Relaxed surfaces of Ti6SiGe (P-4)

Miller indices refer to the conventional cell with roughly a = 10.2 Å, c = 5.1 Å. A slab's termination, or an adsorbate's site, needn't be the most stable one. Unless it was free, the lattice is the bulk crystal's, which may come from another functional.

A (100) slab (8 Ge, 8 Si and 48 Ti atoms, net moment 1.3 μB), relaxed in r2SCAN:
64
Lattice="5.1246 0 0 0 10.1831 0 0 0 34.4581" pbc="T T F"
Ge 1.417 2.918 7.324
Ti 3.963 3.373 7.531
Ti 0.323 9.301 8.146
Ti 2.635 0.792 8.335
Ti 1.138 5.288 8.586
Ge 3.685 5.565 8.948
Ti 2.588 7.961 8.953
Ti 0.027 1.826 9.286
Ti 2.533 3.218 9.926
Si 4.015 9.743 10.137
Ti 0.03 7.322 10.258
Ti 1.435 9.88 10.684
Ti 4.982 4.252 11.001
Ti 2.389 6.219 11.248
Si 1.082 2.069 11.713
Ti 3.674 1.473 11.87
Ti 3.684 8.713 12.463
Si 1.089 8.097 12.562
Ti 2.353 4.001 12.952
Ti 4.97 5.934 13.191
Ti 1.427 0.286 13.628
Ti 5.114 2.857 13.968
Si 4.024 0.437 14.217
Ti 2.543 6.93 14.306
Ti 0.007 8.344 14.988
Ge 3.664 4.654 15.136
Ti 2.579 2.179 15.392
Ti 1.128 4.788 15.736
Ti 2.762 9.355 16.124
Ti 0.149 1.084 16.381
Ge 1.458 7.17 16.784
Ti 3.992 6.573 16.929
Ti 3.992 3.61 17.529
Ge 1.458 3.013 17.674
Ti 0.149 9.099 18.077
Ti 2.762 0.828 18.334
Ti 1.128 5.395 18.722
Ti 2.579 8.004 19.066
Ge 3.664 5.529 19.322
Ti 0.007 1.839 19.471
Ti 2.543 3.253 20.152
Si 4.024 9.746 20.241
Ti 5.114 7.326 20.49
Ti 1.427 9.897 20.83
Ti 4.97 4.249 21.267
Ti 2.353 6.182 21.506
Si 1.089 2.086 21.896
Ti 3.684 1.47 21.995
Ti 3.674 8.71 22.589
Si 1.082 8.114 22.745
Ti 2.389 3.965 23.211
Ti 4.982 5.931 23.458
Ti 1.435 0.303 23.774
Ti 0.03 2.861 24.2
Si 4.015 0.44 24.322
Ti 2.533 6.965 24.532
Ti 0.027 8.357 25.172
Ti 2.588 2.222 25.506
Ge 3.685 4.618 25.51
Ti 1.138 4.895 25.872
Ti 2.635 9.391 26.123
Ti 0.323 0.882 26.312
Ti 3.963 6.81 26.927
Ge 1.417 7.266 27.134

A (110) slab (8 Ge, 8 Si and 48 Ti atoms, net moment 0.6 μB), relaxed in r2SCAN:
64
Lattice="5.1246 0 0 0 14.4011 0 0 0 27.6265" pbc="T T F"
Ge 3.566 1.828 7.581
Ti 5.008 3.92 7.633
Ti 2.703 11.07 7.645
Ti 1.523 8.501 7.727
Si 4.111 9.006 7.664
Ti 1.034 1.326 7.757
Ti 3.762 6.477 7.993
Ti 3.92 13.683 8.018
Ge 1.373 13.2 8.245
Si 1.175 6.019 8.316
Ti 2.422 3.805 8.932
Ti 0.119 10.971 8.936
Ti 2.535 0.697 9.945
Ti 0.026 7.891 9.911
Ti 2.82 9.44 10.031
Ti 4.886 2.232 10.06
Ti 4.998 4.955 10.372
Ti 2.572 6.465 10.448
Ti 2.708 12.159 10.418
Ti 5.119 13.672 10.479
Ti 2.383 3.38 11.606
Ti 0.147 10.637 11.614
Si 1.08 1.136 12.018
Ge 1.473 8.355 12.021
Ti 4.01 8.027 12.55
Ti 3.674 0.824 12.563
Ge 3.671 5.413 12.65
Si 4.027 12.638 12.657
Ti 1.138 5.935 12.987
Ti 1.43 13.159 13.007
Ti 5.105 3.297 13.069
Ti 2.595 10.56 13.053
Ti 1.43 1.242 14.62
Ti 2.595 3.841 14.573
Ti 1.138 8.466 14.639
Ti 5.105 11.105 14.558
Si 4.027 1.763 14.97
Ge 3.671 8.988 14.977
Ti 4.01 6.374 15.077
Ti 3.674 13.577 15.064
Ge 1.473 6.046 15.605
Si 1.08 13.265 15.608
Ti 0.147 3.765 16.013
Ti 2.383 11.021 16.02
Ti 5.119 0.729 17.148
Ti 2.708 2.242 17.208
Ti 2.572 7.936 17.179
Ti 4.998 9.446 17.255
Ti 2.82 4.962 17.595
Ti 4.886 12.169 17.566
Ti 0.026 6.51 17.715
Ti 2.535 13.704 17.682
Ti 0.119 3.43 18.691
Ti 2.422 10.596 18.695
Si 1.175 8.382 19.311
Ge 1.373 1.201 19.382
Ti 3.92 0.718 19.609
Ti 3.762 7.925 19.633
Ti 1.523 5.9 19.899
Ti 1.034 13.075 19.869
Ti 2.703 3.332 19.981
Si 4.111 5.395 19.962
Ti 5.008 10.482 19.993
Ge 3.566 12.573 20.046

A (210) slab (12 Ge, 12 Si and 72 Ti atoms, net moment 9.5 μB), relaxed in r2SCAN:
96
Lattice="5.1246 0 0 0 22.7702 0 0 0 27.6685" pbc="T T F"
Ge 3.725 19.236 7.459
Ti 0.138 17.111 7.583
Ge 1.38 22.372 7.827
Ti 2.598 3.576 7.923
Ti 1.196 19.757 8.05
Ti 3.749 12.443 8.065
Si 1.139 11.882 8.176
Ti 5.081 4.919 8.289
Ti 2.443 6.434 8.266
Ti 2.643 9.725 8.293
Ti 3.944 21.749 8.294
Ti 0.213 1.914 8.432
Ti 1.477 14.458 8.379
Si 4.051 14.977 8.473
Ti 2.695 17.128 8.914
Ti 4.757 7.739 9.009
Ti 2.597 1.198 9.641
Ti 5.08 10.266 9.936
Si 4.012 3.286 10.046
Ti 3.985 19.386 10.107
Ti 0.119 16.55 10.244
Ti 0.003 13.251 10.282
Si 1.041 6.163 10.384
Ti 2.507 11.643 10.373
Ti 1.125 21.47 10.372
Ti 1.427 3.622 10.477
Ti 2.33 8.471 10.529
Ge 1.454 18.858 10.505
Ti 3.614 5.731 10.746
Ti 2.804 14.675 10.87
Ge 3.655 21.862 10.903
Ti 5.117 1.197 11.242
Ti 5.113 7.898 12.02
Ti 2.769 17.188 12.052
Ge 3.653 10.034 12.197
Ge 1.466 13.037 12.44
Ti 2.37 0.639 12.613
Ti 3.67 3.371 12.597
Ti 5.119 18.609 12.642
Ti 2.534 20.176 12.64
Ti 1.122 10.443 12.708
Ti 0.138 15.339 12.716
Ti 1.421 5.454 12.885
Ti 4.004 12.563 12.857
Si 1.074 2.884 12.961
Ti 4.959 21.548 13.194
Si 4.013 5.859 13.326
Ti 2.586 7.948 13.589
Ti 2.586 14.822 14.079
Si 4.013 16.911 14.343
Ti 4.959 1.222 14.475
Si 1.074 19.886 14.708
Ti 4.004 10.207 14.811
Ti 1.421 17.316 14.784
Ti 2.534 2.594 15.029
Ti 5.119 4.161 15.027
Ti 0.138 7.432 14.952
Ti 1.122 12.328 14.96
Ti 3.67 19.399 15.072
Ti 2.37 22.131 15.056
Ge 1.466 9.733 15.229
Ge 3.653 12.736 15.472
Ti 2.769 5.582 15.617
Ti 5.113 14.872 15.648
Ti 5.117 21.573 16.426
Ge 3.655 0.909 16.766
Ti 2.804 8.095 16.798
Ti 3.614 17.039 16.923
Ti 2.33 14.299 17.14
Ge 1.454 3.912 17.163
Ti 1.427 19.148 17.191
Ti 1.125 1.301 17.296
Ti 2.507 11.127 17.295
Si 1.041 16.608 17.284
Ti 0.119 6.22 17.425
Ti 0.003 9.519 17.386
Ti 3.985 3.384 17.562
Si 4.012 19.484 17.623
Ti 5.08 12.504 17.732
Ti 2.597 21.573 18.027
Ti 4.757 15.032 18.659
Ti 2.695 5.643 18.755
Si 4.051 7.793 19.195
Ti 0.213 20.856 19.236
Ti 1.477 8.312 19.29
Ti 3.944 1.021 19.375
Ti 2.643 13.045 19.375
Ti 2.443 16.336 19.402
Ti 5.081 17.851 19.38
Si 1.139 10.889 19.493
Ti 1.196 3.013 19.619
Ti 3.749 10.328 19.604
Ti 2.598 19.194 19.746
Ge 1.38 0.399 19.841
Ti 0.138 5.659 20.085
Ge 3.725 3.534 20.209

A (101) slab (12 Ge, 12 Si and 72 Ti atoms, net moment 4.4 μB), relaxed in r2SCAN with the first 32 atoms held:
96
Lattice="10.1831 0 0 0 11.3999 0 0 0 27.9964" pbc="T T F"
Ti 6.203 2.635 11.928
Si 0.442 5.962 12.118
Ti 5.396 10.991 12.082
Ti 1.079 8.464 12.257
Ti 8.718 4.227 12.611
Ti 3.249 1.503 12.7
Ti 8.365 7.166 12.746
Ge 3.005 10.207 12.84
Ti 1.465 3.698 12.877
Ti 8.006 0.562 13.213
Ti 2.861 6.228 13.201
Ge 7.178 9.415 13.238
Ti 5.944 5.502 13.403
Ti 4.787 8.339 13.416
Ti 0.818 11.389 13.703
Si 9.741 2.269 13.977
Ge 5.535 1.267 14.074
Ti 4.24 3.574 14.373
Ti 0.296 6.561 14.649
Ti 9.365 9.403 14.702
Ti 7.322 2.98 14.836
Si 8.116 5.494 14.805
Ti 2.177 8.669 14.87
Si 2.067 4.705 15.202
Ti 3.607 11.221 15.165
Ti 1.818 2.055 15.318
Ti 6.935 7.696 15.32
Ti 6.576 10.678 15.439
Ti 3.98 6.401 15.769
Ge 4.648 8.94 15.95
Ti 9.887 3.944 15.966
Ti 9.104 0.889 16.069
Si 0.404 3.687 7.46
Ti 5.818 0.742 7.661
Ti 5.341 8.714 7.694
Ti 0.681 6.227 8.019
Ti 8.73 1.989 8.145
Ti 8.291 4.701 8.148
Ge 2.895 7.833 8.062
Ti 3.233 10.527 8.206
Ti 1.452 1.496 8.432
Ge 7.256 7.076 8.462
Ti 2.805 3.906 8.563
Ti 7.926 9.633 8.655
Ti 4.771 6.085 8.878
Ti 5.872 3.259 9.059
Si 9.783 11.319 9.314
Ti 0.921 8.996 9.411
Ge 5.495 10.375 9.544
Ti 4.231 1.275 9.898
Ti 0.275 4.26 10.042
Ti 7.303 0.694 10.12
Ti 2.152 6.37 10.225
Ti 9.288 7.103 10.182
Si 8.123 3.183 10.276
Ti 3.571 8.901 10.531
Ti 6.893 5.368 10.64
Si 2.058 2.459 10.656
Ti 1.854 11.175 10.694
Ti 6.603 8.361 10.792
Ti 3.995 4.124 11.124
Ti 9.886 1.622 11.369
Ge 4.653 6.663 11.38
Ti 9.076 9.932 11.398
Ti 6.235 4.984 16.627
Ti 5.381 1.943 16.677
Si 0.435 8.248 16.675
Ti 1.055 10.752 16.917
Ti 8.713 6.531 17.226
Ti 3.201 3.777 17.337
Ge 3.023 1.051 17.403
Ti 8.412 9.518 17.403
Ti 1.485 6.018 17.476
Ge 7.153 0.356 17.764
Ti 2.885 8.535 17.83
Ti 8.005 2.86 17.944
Ti 5.999 7.793 17.918
Ti 0.807 2.27 18.135
Ti 4.825 10.619 18.062
Si 9.801 4.546 18.484
Ti 4.126 5.935 18.654
Ge 5.481 3.627 18.818
Ti 9.436 0.282 19.016
Ti 0.316 8.817 19.153
Ti 7.428 5.28 19.429
Si 8.085 7.798 19.46
Ti 2.263 10.978 19.514
Ti 3.598 2.034 19.674
Ti 1.819 4.401 19.87
Si 2.14 7.047 19.882
Ti 7.001 10.122 19.874
Ti 6.566 1.532 19.963
Ti 4.281 8.651 20.035
Ti 9.927 6.187 20.315
Ti 9.474 2.916 20.383
Ge 4.666 11.22 20.69

A (001) slab (8 Ge, 8 Si and 48 Ti atoms, net moment 2.4 μB), relaxed in r2SCAN with the first 30 atoms held:
64
Lattice="10.1831 0 0 0 10.1831 0 0 0 24.0429" pbc="T T F"
Ti 1.079 4.24 9.956
Ti 9.104 5.944 9.956
Ti 2.861 1.818 10.118
Ti 8.365 2.861 10.103
Ti 1.818 7.322 10.103
Ti 7.322 8.365 10.118
Ti 5.944 1.079 10.264
Ti 4.24 9.104 10.264
Si 0.442 2.067 11.205
Ti 6.576 4.787 11.244
Ti 3.607 5.396 11.244
Si 9.741 8.116 11.205
Ti 8.718 0.296 11.545
Ti 1.465 9.887 11.545
Ge 4.648 3.005 11.568
Ge 5.535 7.178 11.568
Ti 9.365 3.98 12.475
Ti 0.818 6.203 12.475
Ti 6.935 2.177 12.69
Ti 2.177 3.249 12.655
Ti 8.006 6.935 12.655
Ti 3.249 8.006 12.69
Ti 3.98 0.818 12.871
Ti 6.203 9.365 12.871
Ti 0.296 1.465 13.8
Ge 7.178 4.648 13.777
Ge 3.005 5.535 13.777
Ti 9.887 8.718 13.8
Ti 4.787 3.607 14.102
Ti 5.396 6.576 14.102
Ti 2.119 3.264 7.664
Ti 8.064 6.919 7.664
Ti 6.79 2.122 7.762
Ti 9.496 4.007 7.831
Ti 0.687 6.177 7.831
Ti 3.393 8.062 7.762
Ti 4.127 0.864 8.079
Ti 6.056 9.319 8.079
Ge 7.073 4.644 8.514
Ge 3.111 5.54 8.514
Ti 0.296 1.515 8.748
Ti 9.887 8.668 8.748
Si 8.164 0.401 8.984
Si 2.019 9.782 8.984
Ti 4.772 3.584 9.051
Ti 5.411 6.599 9.051
Si 8.12 0.413 14.117
Si 2.064 9.771 14.117
Ti 1.02 4.149 14.88
Ti 9.164 6.034 14.88
Ti 5.882 1.082 15.146
Ti 4.302 9.101 15.146
Ti 8.318 2.84 15.264
Ti 1.865 7.343 15.264
Ti 2.896 1.864 15.369
Ti 7.287 8.319 15.369
Ti 3.769 5.114 16.263
Ti 6.414 5.069 16.263
Si 0.437 2.136 16.369
Si 9.746 8.047 16.369
Ti 8.847 0.282 16.48
Ti 1.336 9.901 16.48
Ge 5.036 2.92 16.728
Ge 5.147 7.263 16.728

A (120) slab (12 Ge, 12 Si and 72 Ti atoms, net moment 1.1 μB), relaxed in r2SCAN:
96
Lattice="5.1246 0 0 0 22.7702 0 0 0 29.9891" pbc="T T F"
Ti 1.092 16.071 7.582
Ge 3.668 15.597 7.862
Ti 2.335 13.39 7.969
Si 0.984 11.353 8.585
Ti 3.572 10.858 8.802
Ti 0.354 19.268 8.918
Ti 2.675 17.756 9.02
Ti 4.932 13.609 9.196
Ti 1.358 9.011 9.641
Ge 1.46 0.11 9.675
Ti 2.707 20.606 9.766
Ti 0.027 16.56 9.899
Ti 4.009 0.507 10.064
Ti 0.137 6.373 10.083
Si 3.943 8.601 10.05
Ti 2.436 15.156 10.308
Ge 1.544 4.307 10.674
Ti 2.289 12.423 10.711
Si 4.074 18.755 10.91
Ti 4.09 3.829 10.954
Ti 5.061 10.886 11.045
Ti 0.063 21.14 11.099
Ti 2.701 6.639 11.318
Ti 1.495 18.63 11.434
Ti 1.181 1.851 11.684
Ti 4.947 14.019 11.878
Ti 2.551 9.662 11.968
Ti 2.539 22.056 12.24
Si 1.085 16.216 12.308
Ge 3.71 1.677 12.376
Ti 0.095 8.203 12.362
Ti 3.68 16.793 12.514
Ti 0.208 5.502 12.849
Ge 3.626 11.946 12.935
Ti 2.582 3.996 13.215
Ti 2.521 14.357 13.294
Ti 3.704 19.674 13.298
Si 1.108 20.268 13.399
Ti 1.091 11.811 13.535
Ti 5.013 22.524 13.655
Ti 2.736 7.091 13.989
Ti 0.038 2.81 14.19
Ti 1.437 17.84 14.331
Ge 1.446 9.343 14.386
Ti 3.981 9.934 14.579
Ti 0.009 15.325 14.579
Ti 2.396 1.328 14.653
Si 4.031 17.703 14.944
Si 4.031 5.068 15.045
Ti 2.396 21.442 15.336
Ti 0.009 7.445 15.41
Ti 3.981 12.836 15.41
Ge 1.446 13.427 15.604
Ti 1.437 4.93 15.658
Ti 0.038 19.96 15.799
Ti 2.736 15.679 16
Ti 5.013 0.247 16.334
Ti 1.091 10.959 16.454
Si 1.108 2.502 16.59
Ti 3.704 3.096 16.691
Ti 2.521 8.413 16.696
Ti 2.582 18.775 16.774
Ge 3.626 10.824 17.054
Ti 0.208 17.269 17.14
Ti 3.68 5.977 17.475
Ti 0.095 14.568 17.627
Ge 3.71 21.093 17.613
Ti 2.539 0.715 17.749
Si 1.085 6.554 17.681
Ti 2.551 13.108 18.021
Ti 4.947 8.751 18.111
Ti 1.181 20.919 18.305
Ti 1.495 4.14 18.556
Ti 2.701 16.132 18.671
Ti 0.063 1.63 18.89
Ti 5.061 11.884 18.945
Ti 4.09 18.941 19.035
Si 4.074 4.015 19.08
Ti 2.289 10.348 19.278
Ge 1.544 18.463 19.315
Ti 2.436 7.614 19.681
Si 3.943 14.17 19.939
Ti 0.137 16.398 19.906
Ti 4.009 22.263 19.925
Ti 0.027 6.21 20.09
Ti 2.707 2.164 20.223
Ti 1.358 13.76 20.348
Ge 1.46 22.66 20.315
Ti 4.932 9.161 20.793
Ti 2.675 5.014 20.969
Ti 0.354 3.502 21.071
Ti 3.572 11.912 21.187
Si 0.984 11.417 21.404
Ti 2.335 9.38 22.02
Ge 3.668 7.173 22.127
Ti 1.092 6.699 22.407

A (111) slab (12 Ge, 12 Si and 72 Ti atoms, net moment 6.2 μB), relaxed in r2SCAN with the first 32 atoms held:
96
Lattice="11.3999 0 0 2.3037 11.1647 0 0 0 26.5083" pbc="T T F"
Ti 3.061 0.863 11.525
Ti 1.414 5.589 11.539
Ti 9.76 6.345 11.766
Ti 5.035 9.051 11.781
Ti 5.898 1.923 11.987
Ti 11.648 8.539 12.043
Si 8.999 8.814 12.039
Ti 10.13 11.135 12.173
Ge 1.985 3.116 12.343
Ge 10.132 1.275 12.432
Ti 4.234 4.4 12.381
Ti 7.173 4.778 12.402
Ti 2.482 10.234 12.637
Ti 10.838 3.882 12.659
Si 5.438 6.719 12.735
Ti 2.936 7.244 13.123
Ti 7.302 10.326 13.341
Ti 7.702 7.341 13.846
Ge 4.763 10.861 13.779
Ti 8.42 2.592 13.86
Ti 0.722 1.664 14.103
Ti 3.704 2.04 14.142
Si 9.131 5.151 14.068
Si 5.906 3.329 14.156
Ti 11.411 6.413 14.334
Ge 12.593 8.761 14.444
Ti 9.897 9.041 14.416
Ti 1.997 4.51 14.575
Ti 9.505 0.088 14.733
Ti 5.172 8.481 14.715
Ti 6.461 0.887 14.923
Ti 4.839 5.549 14.983
Ti 5.49 2.869 7.468
Ti 3.456 7.578 7.71
Ti 8.223 10.992 7.709
Ti 12.036 8.363 7.84
Si 11.106 10.791 7.805
Ti 8.125 3.737 8.007
Ge 4.267 5.078 8.019
Ti 2.422 10.314 7.953
Ge 1.049 3.067 8.126
Ti 6.604 6.191 8.202
Ti 10.13 1.863 8.325
Ti 9.42 6.659 8.348
Ti 2.433 0.898 8.513
Ti 1.797 5.755 8.541
Si 7.67 8.545 8.496
Ti 5.21 9.05 9.083
Ti 7.367 1.089 9.383
Ge 4.749 1.556 9.548
Ti 10.771 4.46 9.623
Ti 9.959 9.209 9.658
Ti 3.006 3.534 9.862
Ti 6.001 3.949 9.868
Si 11.421 7.001 9.917
Si 8.23 5.215 10.029
Ti 2.332 8.308 10.172
Ti 12.199 10.948 10.184
Ti 4.347 6.414 10.344
Ge 3.481 10.648 10.293
Ti 7.512 10.359 10.471
Ti 0.43 1.982 10.559
Ti 8.834 2.776 10.741
Ti 7.138 7.422 10.799
Ti 10.442 3.686 15.733
Ti 3.062 10.141 15.732
Ti 7.426 4.46 15.943
Ti 2.712 7.173 16.067
Ti 3.577 0.005 16.187
Si 6.73 6.961 16.158
Ti 9.359 6.623 16.301
Ti 7.847 9.239 16.363
Ge 11.04 1.224 16.487
Ti 4.859 2.911 16.573
Ge 10.139 10.59 16.61
Ti 1.9 2.531 16.72
Ti 8.45 2.012 16.925
Si 3.117 4.806 16.902
Ti 11.619 8.328 16.877
Ti 11.953 5.368 17.067
Ti 4.995 8.582 17.386
Ti 5.377 5.59 17.8
Ti 6.015 0.733 18.017
Ge 2.492 8.999 18.098
Ti 9.139 4.5 18.154
Ti 12.133 10.98 18.237
Ti 1.32 0.153 18.27
Si 3.552 1.317 18.387
Si 6.699 3.421 18.364
Ti 11.229 2.859 18.476
Ti 7.724 7.21 18.506
Ti 9.533 9.181 18.705
Ti 2.263 6.468 18.77
Ge 10.507 6.718 18.781
Ti 6.73 10.047 18.813
Ti 4.019 3.712 19.026

A (201) slab (12 Ge, 12 Si and 72 Ti atoms, net moment 11.6 μB), relaxed in r2SCAN with the first 38 atoms held:
96
Lattice="10.1831 0 0 0 14.448 0 0 0 25.7489" pbc="T T F"
Ti 8.718 10.097 10.755
Ti 3.607 3.093 10.962
Ti 9.365 1.221 11.099
Ti 5.944 11.558 11.102
Ti 1.465 9.68 11.175
Ti 6.576 2.664 11.393
Ti 2.177 0.578 11.49
Ti 9.104 4.392 11.48
Ti 5.396 5.532 11.722
Ti 3.249 7.541 11.702
Ti 0.296 12.956 11.949
Ti 6.935 14.246 12.225
Ge 4.648 1.177 12.429
Si 8.116 11.994 12.434
Ti 8.006 6.811 12.487
Ti 4.24 10.036 12.634
Ti 1.079 3.191 12.689
Ge 3.005 5.029 12.689
Si 9.741 8.673 12.671
Ti 0.818 6.424 13.133
Ge 5.535 7.754 13.081
Si 2.067 11.371 13.061
Ti 3.98 13.16 13.062
Ge 7.178 4.404 13.319
Ti 7.322 9.619 13.261
Si 0.442 0.774 13.35
Ti 8.365 2.115 13.564
Ti 4.787 3.44 13.828
Ti 1.818 8.895 14.011
Ti 9.887 10.892 14.027
Ti 6.203 12.007 14.223
Ti 2.861 1.37 14.293
Ti 8.718 13.732 14.367
Ti 3.607 6.728 14.574
Ti 5.944 0.745 14.714
Ti 9.365 4.857 14.71
Ti 1.465 13.315 14.787
Ti 6.576 6.299 15.005
Ti 9.45 12.132 7.648
Ti 3.392 13.773 7.67
Ti 6.581 13.442 7.884
Ti 9.074 0.599 8.019
Ti 2.155 11.347 8.018
Ti 5.357 1.843 8.249
Ti 3.082 4.045 8.396
Ti 0.147 9.439 8.497
Ti 7.012 10.602 8.625
Ge 4.695 11.825 8.662
Si 8.086 8.32 8.84
Ge 2.872 1.484 8.952
Ti 8.113 3.103 9.002
Si 9.837 4.997 9.028
Ge 5.593 4.184 9.309
Ti 4.454 6.648 9.335
Si 2.08 7.817 9.328
Ti 1.026 13.988 9.281
Ge 7.161 0.747 9.735
Ti 7.492 5.929 9.705
Ti 0.816 2.825 9.795
Ti 3.939 9.6 9.8
Si 0.446 11.593 9.837
Ti 8.351 12.891 9.93
Ti 4.717 14.29 10.128
Ti 1.806 5.359 10.419
Ti 9.905 7.302 10.383
Ti 2.915 12.152 10.643
Ti 6.241 8.411 10.691
Ti 9.061 8.004 15.024
Ti 2.125 4.241 15.142
Ti 5.386 9.103 15.414
Ti 3.186 11.021 15.378
Ti 0.337 2.087 15.623
Ti 6.954 3.454 15.894
Ge 4.641 4.816 15.945
Si 8.114 1.16 16.01
Ti 1.077 6.74 15.955
Ti 7.784 10.513 16.04
Ti 4.234 13.626 15.972
Ti 0.67 9.868 16.404
Si 9.689 12.251 16.381
Ti 4.06 2.352 16.471
Ge 2.97 8.523 16.537
Si 2.171 0.476 16.704
Ti 7.178 13.315 16.728
Ge 5.402 11.434 16.77
Ge 7.332 8.113 17.006
Si 0.378 4.506 17.069
Ti 8.277 5.729 17.134
Ti 5.066 6.976 17.326
Ti 1.957 12.431 17.379
Ti 9.939 0.098 17.476
Ti 6.188 1.284 17.695
Ti 2.854 5.125 17.733
Ti 8.705 2.874 17.843
Ti 1.658 2.559 18.055
Ti 5.815 4.187 18.152
